Relaxed point defects in Ra3Pd8 (R3m)

Each is one defect in a periodic cell, named by the atoms that it adds and removes. Nearby atoms may have rearranged, and its site needn't be the most stable one. Unless it was free, the lattice is the bulk crystal's, which may come from another functional.

One interstitial H atom (HPd8Ra3), relaxed in r2SCAN with the lattice free:
12
Lattice="2.8166 1.6262 9.1765 0 -3.2523 9.1765 0 0 -27.5296" pbc="T T T"
Ra 0.115 -0.081 -23.655
Pd 0.115 -0.081 -18.382
Pd 1.497 -0.879 -16.108
Pd 0.115 -0.081 -13.732
Pd 0.115 -1.692 -11.376
Pd 1.51 0.724 -11.376
H 0.115 -0.081 -7.648
Pd 0.115 -1.737 -6.931
Pd 1.549 0.747 -6.931
Ra 0.115 -0.081 -3.783
Ra 0.115 -0.081 0.022
Pd 1.536 -0.902 6.977
